Relaxed structures: Im-3m Cr(100) on Pmn21 Ag3PS4(100)

5 cells of Cr(100) on 1 of Ag3PS4(100), with [02-1] along [001]; the film is strained by +3.9% and −1.7% in the plane and −1.2% along its normal. The learned potential PET-MAD placed the film on the substrate, for up to three pairs of terminations. DFT then relaxed up to 6 Å on each side of the interface, with the rest of the substrate held and the rest of the film rigid, and the same atoms of each slab alone.

The interface (Ag18Cr40P6S24), relaxed in r2SCAN+rVV10:
88
Lattice="6.4887 0 0 0 6.8547 0 0 0 46.08" pbc="T T F"
S 2.306 4.721 6.5
Ag 2.639 2.482 7.114
S 5.258 5.432 7.832
P 3.236 5.496 8.123
S 2.385 0.536 8.381
Ag 6.286 0.552 8.801
S 2.688 4.559 9.905
Ag 3.548 2.122 9.964
Ag 0.139 4.883 10.073
S 5.987 2.406 10.388
P 0.167 1.339 12.041
S 2.207 1.321 12.041
Ag 3.223 5.852 12.041
S 5.789 6.331 12.041
S 6.021 2.363 13.716
Ag 0.337 4.81 13.728
Ag 3.581 2.045 14.133
S 2.776 4.492 14.145
S 2.545 0.523 15.82
Ag 6.468 1.003 15.82
P 3.411 5.516 15.82
S 5.451 5.534 15.82
Ag 3.581 2.045 17.507
S 2.776 4.492 17.495
S 6.021 2.363 17.924
Ag 0.337 4.81 17.912
P 0.167 1.339 19.599
S 2.207 1.321 19.599
Ag 3.223 5.852 19.599
S 5.789 6.331 19.599
S 6.021 2.363 21.274
Ag 0.337 4.81 21.285
Ag 3.581 2.045 21.69
S 2.776 4.492 21.702
S 5.458 5.654 23.339
Ag 0.08 1.135 23.383
P 3.41 5.503 23.39
S 2.639 0.545 23.561
Ag 0.105 3.797 24.436
Ag 4.11 2.208 24.903
S 2.622 4.296 24.908
S 6.352 1.766 25.8
S 5.374 5.386 26.657
Ag 2.91 5.109 27.376
Ag 0.561 3.624 27.464
S 1.845 0.944 28.284
S 4.452 2.497 28.422
P 5.607 6.481 28.381
Cr 4.976 4.522 29.321
Cr 3.769 0.456 29.425
Cr 6.347 1.534 29.356
Cr 2.394 3.037 29.428
Cr 1.14 5.846 29.397
Cr 0.468 3.79 30.849
Cr 1.789 1.029 30.904
Cr 4.394 2.442 30.914
Cr 3.084 5.153 30.867
Cr 5.684 6.545 30.975
Cr 5.025 4.472 32.337
Cr 3.727 0.365 32.365
Cr 6.33 1.738 32.353
Cr 2.431 3.097 32.354
Cr 1.137 5.832 32.361
Cr 1.781 1.041 33.83
Cr 4.378 2.413 33.831
Cr 0.484 3.782 33.828
Cr 3.081 5.149 33.83
Cr 5.676 6.517 33.853
Cr 3.729 0.354 35.312
Cr 6.325 1.725 35.312
Cr 2.432 3.096 35.312
Cr 5.027 4.467 35.312
Cr 1.134 5.838 35.312
Cr 1.783 1.039 36.77
Cr 4.378 2.41 36.77
Cr 0.485 3.781 36.77
Cr 3.081 5.152 36.77
Cr 5.676 6.523 36.77
Cr 3.729 0.354 38.227
Cr 6.325 1.725 38.227
Cr 2.432 3.096 38.227
Cr 5.027 4.467 38.227
Cr 1.134 5.838 38.227
Cr 1.783 1.039 39.684
Cr 4.378 2.41 39.684
Cr 0.485 3.781 39.684
Cr 3.081 5.152 39.684
Cr 5.676 6.523 39.684

The strained slab of Im-3m Cr(100) alone (Cr40), relaxed in r2SCAN+rVV10:
40
Lattice="6.4887 0 0 0 6.8547 0 0 0 24" pbc="T T F"
Cr 3.722 0.333 6.833
Cr 6.318 1.704 6.833
Cr 2.425 3.075 6.833
Cr 5.02 4.446 6.833
Cr 1.127 5.816 6.833
Cr 1.776 1.018 8.292
Cr 4.371 2.389 8.292
Cr 0.478 3.76 8.292
Cr 3.074 5.131 8.292
Cr 5.669 6.502 8.292
Cr 3.722 0.333 9.781
Cr 6.318 1.704 9.781
Cr 2.425 3.075 9.781
Cr 5.02 4.446 9.781
Cr 1.127 5.816 9.781
Cr 1.776 1.018 11.252
Cr 4.371 2.389 11.252
Cr 0.478 3.76 11.252
Cr 3.073 5.131 11.252
Cr 5.669 6.502 11.252
Cr 3.722 0.333 12.729
Cr 6.318 1.704 12.729
Cr 2.425 3.075 12.729
Cr 5.02 4.446 12.729
Cr 1.127 5.816 12.729
Cr 1.776 1.018 14.186
Cr 4.371 2.389 14.186
Cr 0.478 3.76 14.186
Cr 3.074 5.131 14.186
Cr 5.669 6.502 14.186
Cr 3.722 0.333 15.643
Cr 6.318 1.704 15.643
Cr 2.425 3.075 15.643
Cr 5.02 4.446 15.643
Cr 1.127 5.816 15.643
Cr 1.776 1.018 17.1
Cr 4.371 2.389 17.1
Cr 0.478 3.76 17.1
Cr 3.074 5.131 17.1
Cr 5.669 6.502 17.1
